Relaxed structures from a DFT study of interstitial F in Si (Fd-3m)

They can include metastable forms, forms that only their symmetry keeps from distorting, and reference structures, such as a clean host or a free molecule. Many lattices were held, and may come from another functional. Learned potentials proposed many of the starting structures, and made any amorphous part.

A supercell with the defect (1 F and 64 Si atoms, charge +1), relaxed in r2SCAN:
65
Lattice="10.8884 0 0 0 0 10.8885 0 -10.8885 0" pbc="T T T"
Si 3.726 -2.359 0.351
Si 6.127 -10.225 0.683
Si 0.575 -10.1 0.692
Si 3.402 -7.483 0.681
Si 8.822 -7.463 0.671
Si 0.689 -4.769 0.691
Si 6.169 -4.81 0.651
Si 8.841 -2.044 0.683
F 2.714 -1.282 1.275
Si 4.754 -8.849 2.029
Si 2.041 -6.13 2.044
Si 7.492 -6.13 2.049
Si 4.84 -3.483 2.047
Si 10.206 -3.393 2.035
Si 7.492 -0.679 2.041
Si 10.138 -8.774 2.077
Si 1.717 -0.355 2.361
Si 8.822 -10.199 3.419
Si 0.662 -7.455 3.422
Si 6.116 -7.492 3.398
Si 3.39 -4.768 3.398
Si 8.843 -4.754 3.403
Si 6.121 -2.029 3.392
Si 3.4 -10.117 3.494
Si 0.597 -2.049 3.487
Si 2.009 -8.788 4.82
Si 7.469 -8.839 4.773
Si 4.762 -6.125 4.755
Si 10.194 -6.103 4.778
Si 2.046 -3.394 4.768
Si 7.482 -3.39 4.757
Si 4.749 -0.687 4.765
Si 10.162 -0.657 4.811
Si 0.667 -10.201 6.149
Si 6.117 -10.216 6.124
Si 3.411 -7.474 6.141
Si 8.843 -7.487 6.13
Si 0.678 -4.755 6.13
Si 6.135 -4.775 6.107
Si 3.401 -2.046 6.131
Si 8.838 -2.047 6.135
Si 4.763 -8.855 7.489
Si 10.201 -8.841 7.502
Si 2.033 -6.141 7.47
Si 7.49 -6.126 7.484
Si 4.782 -3.415 7.459
Si 10.215 -3.39 7.493
Si 2.045 -0.68 7.482
Si 7.511 -0.672 7.462
Si 3.402 -10.227 8.849
Si 6.136 -7.506 8.838
Si 3.435 -4.825 8.789
Si 8.866 -4.775 8.84
Si 6.195 -2.071 8.778
Si 8.853 -10.22 8.855
Si 0.688 -7.496 8.856
Si 0.696 -2.032 8.854
Si 2.045 -3.5 10.118
Si 4.876 -0.689 10.1
Si 2.053 -8.852 10.221
Si 7.487 -8.857 10.208
Si 4.778 -6.152 10.194
Si 10.219 -6.125 10.21
Si 7.513 -3.414 10.193
Si 10.211 -0.687 10.228

A supercell with the defect (1 F and 64 Si atoms, charge +1), relaxed in HSE06:
65
Lattice="10.8884 0 0 0 0 10.8885 0 -10.8885 0" pbc="T T T"
Si 3.725 -2.36 0.354
Si 6.127 -10.224 0.683
Si 0.573 -10.1 0.691
Si 3.402 -7.482 0.681
Si 8.822 -7.463 0.671
Si 0.689 -4.77 0.691
Si 6.17 -4.811 0.651
Si 8.841 -2.044 0.682
F 2.709 -1.292 1.285
Si 4.755 -8.847 2.028
Si 2.041 -6.13 2.043
Si 7.493 -6.13 2.048
Si 4.843 -3.485 2.049
Si 10.206 -3.393 2.034
Si 7.492 -0.679 2.04
Si 10.139 -8.774 2.077
Si 1.715 -0.355 2.364
Si 8.822 -10.199 3.418
Si 0.662 -7.456 3.421
Si 6.116 -7.491 3.397
Si 3.391 -4.769 3.399
Si 8.843 -4.755 3.402
Si 6.122 -2.029 3.393
Si 3.402 -10.114 3.496
Si 0.594 -2.051 3.49
Si 2.01 -8.788 4.82
Si 7.469 -8.838 4.772
Si 4.762 -6.124 4.755
Si 10.194 -6.102 4.776
Si 2.047 -3.394 4.769
Si 7.483 -3.391 4.756
Si 4.751 -0.687 4.766
Si 10.16 -0.657 4.812
Si 0.667 -10.201 6.149
Si 6.118 -10.216 6.124
Si 3.411 -7.473 6.142
Si 8.843 -7.487 6.129
Si 0.678 -4.756 6.13
Si 6.135 -4.775 6.107
Si 3.402 -2.046 6.131
Si 8.837 -2.047 6.135
Si 4.763 -8.855 7.488
Si 10.201 -8.84 7.501
Si 2.033 -6.14 7.47
Si 7.491 -6.126 7.483
Si 4.782 -3.414 7.459
Si 10.215 -3.39 7.491
Si 2.045 -0.68 7.482
Si 7.511 -0.672 7.461
Si 3.402 -10.226 8.849
Si 6.136 -7.505 8.838
Si 3.435 -4.824 8.789
Si 8.865 -4.775 8.84
Si 6.195 -2.071 8.778
Si 8.852 -10.219 8.855
Si 0.687 -7.496 8.856
Si 0.695 -2.033 8.853
Si 2.044 -3.501 10.116
Si 4.876 -0.688 10.1
Si 2.053 -8.851 10.221
Si 7.488 -8.856 10.207
Si 4.778 -6.151 10.194
Si 10.219 -6.125 10.209
Si 7.513 -3.413 10.192
Si 10.211 -0.686 10.226

A supercell with the defect (1 F and 64 Si atoms, charge +1), relaxed in PBEsol:
65
Lattice="10.8884 0 0 0 0 10.8885 0 -10.8885 0" pbc="T T T"
Si 3.72 -2.362 0.35
Si 6.145 -10.212 0.686
Si 0.558 -10.068 0.709
Si 3.406 -7.479 0.679
Si 8.807 -7.441 0.667
Si 0.703 -4.762 0.69
Si 6.143 -4.78 0.657
Si 8.849 -2.04 0.685
F 2.475 -1.367 1.124
Si 4.773 -8.834 2.022
Si 2.044 -6.131 2.044
Si 7.479 -6.107 2.047
Si 10.22 -3.384 2.036
Si 7.502 -0.674 2.043
Si 10.116 -8.746 2.088
Si 4.817 -3.453 2.078
Si 1.711 -0.356 2.361
Si 8.825 -10.196 3.427
Si 0.668 -7.456 3.423
Si 6.122 -7.481 3.402
Si 3.384 -4.771 3.411
Si 8.858 -4.753 3.396
Si 6.14 -2.025 3.404
Si 3.442 -10.154 3.454
Si 0.594 -2.045 3.51
Si 2.02 -8.828 4.781
Si 7.469 -8.836 4.778
Si 4.764 -6.123 4.761
Si 10.199 -6.103 4.78
Si 2.044 -3.396 4.78
Si 7.499 -3.395 4.757
Si 4.768 -0.694 4.777
Si 10.157 -0.653 4.828
Si 6.12 -10.211 6.137
Si 3.41 -7.5 6.117
Si 8.848 -7.487 6.131
Si 0.67 -4.751 6.139
Si 6.144 -4.771 6.108
Si 3.408 -2.048 6.136
Si 8.834 -2.048 6.149
Si 0.676 -10.203 6.15
Si 2.027 -6.167 7.444
Si 4.76 -8.852 7.495
Si 10.208 -8.839 7.501
Si 7.496 -6.125 7.485
Si 4.791 -3.412 7.463
Si 10.216 -3.381 7.508
Si 2.052 -0.683 7.485
Si 7.509 -0.671 7.475
Si 6.143 -7.505 8.839
Si 3.448 -4.861 8.752
Si 8.865 -4.772 8.847
Si 6.187 -2.065 8.798
Si 3.401 -10.224 8.856
Si 8.871 -10.228 8.857
Si 0.688 -7.495 8.861
Si 0.714 -2.037 8.867
Si 2.07 -3.541 10.085
Si 4.871 -0.671 10.126
Si 7.503 -8.856 10.199
Si 2.052 -8.85 10.227
Si 4.784 -6.151 10.194
Si 10.225 -6.117 10.214
Si 7.512 -3.408 10.2
Si 10.231 -0.685 10.24

A supercell with the defect (1 F and 64 Si atoms, charge +1), relaxed in RPBE:
65
Lattice="10.8884 0 0 0 0 10.8885 0 -10.8885 0" pbc="T T T"
Si 3.735 -2.369 0.343
Si 6.14 -10.219 0.683
Si 0.552 -10.069 0.709
Si 3.405 -7.482 0.681
Si 8.808 -7.443 0.667
Si 0.7 -4.765 0.689
Si 6.147 -4.786 0.655
Si 8.846 -2.042 0.686
F 2.543 -1.304 1.129
Si 4.768 -8.841 2.024
Si 2.043 -6.132 2.044
Si 7.481 -6.11 2.046
Si 10.217 -3.389 2.035
Si 7.498 -0.677 2.044
Si 10.115 -8.748 2.089
Si 4.822 -3.462 2.074
Si 1.706 -0.345 2.369
Si 8.823 -10.197 3.427
Si 0.665 -7.454 3.424
Si 6.122 -7.485 3.398
Si 3.385 -4.773 3.409
Si 8.853 -4.753 3.398
Si 6.133 -2.025 3.403
Si 3.429 -10.138 3.471
Si 0.599 -2.05 3.501
Si 2.015 -8.815 4.796
Si 7.467 -8.837 4.778
Si 4.764 -6.127 4.759
Si 10.196 -6.102 4.781
Si 2.045 -3.397 4.779
Si 7.495 -3.394 4.757
Si 4.76 -0.691 4.776
Si 10.161 -0.657 4.821
Si 6.118 -10.213 6.134
Si 3.411 -7.493 6.125
Si 8.846 -7.487 6.132
Si 0.673 -4.753 6.138
Si 6.142 -4.775 6.106
Si 3.405 -2.048 6.136
Si 8.839 -2.05 6.144
Si 0.673 -10.204 6.151
Si 4.759 -8.855 7.497
Si 10.206 -8.841 7.502
Si 2.029 -6.16 7.452
Si 7.493 -6.125 7.486
Si 4.788 -3.416 7.459
Si 10.218 -3.385 7.507
Si 2.048 -0.683 7.487
Si 7.514 -0.67 7.467
Si 6.14 -7.506 8.84
Si 3.446 -4.852 8.761
Si 8.866 -4.775 8.846
Si 6.197 -2.071 8.783
Si 3.402 -10.229 8.858
Si 8.865 -10.225 8.858
Si 0.691 -7.499 8.859
Si 0.709 -2.036 8.868
Si 2.065 -3.533 10.093
Si 4.884 -0.682 10.11
Si 2.051 -8.854 10.23
Si 7.497 -8.856 10.203
Si 4.781 -6.153 10.194
Si 10.225 -6.122 10.211
Si 7.513 -3.411 10.199
Si 10.224 -0.684 10.239
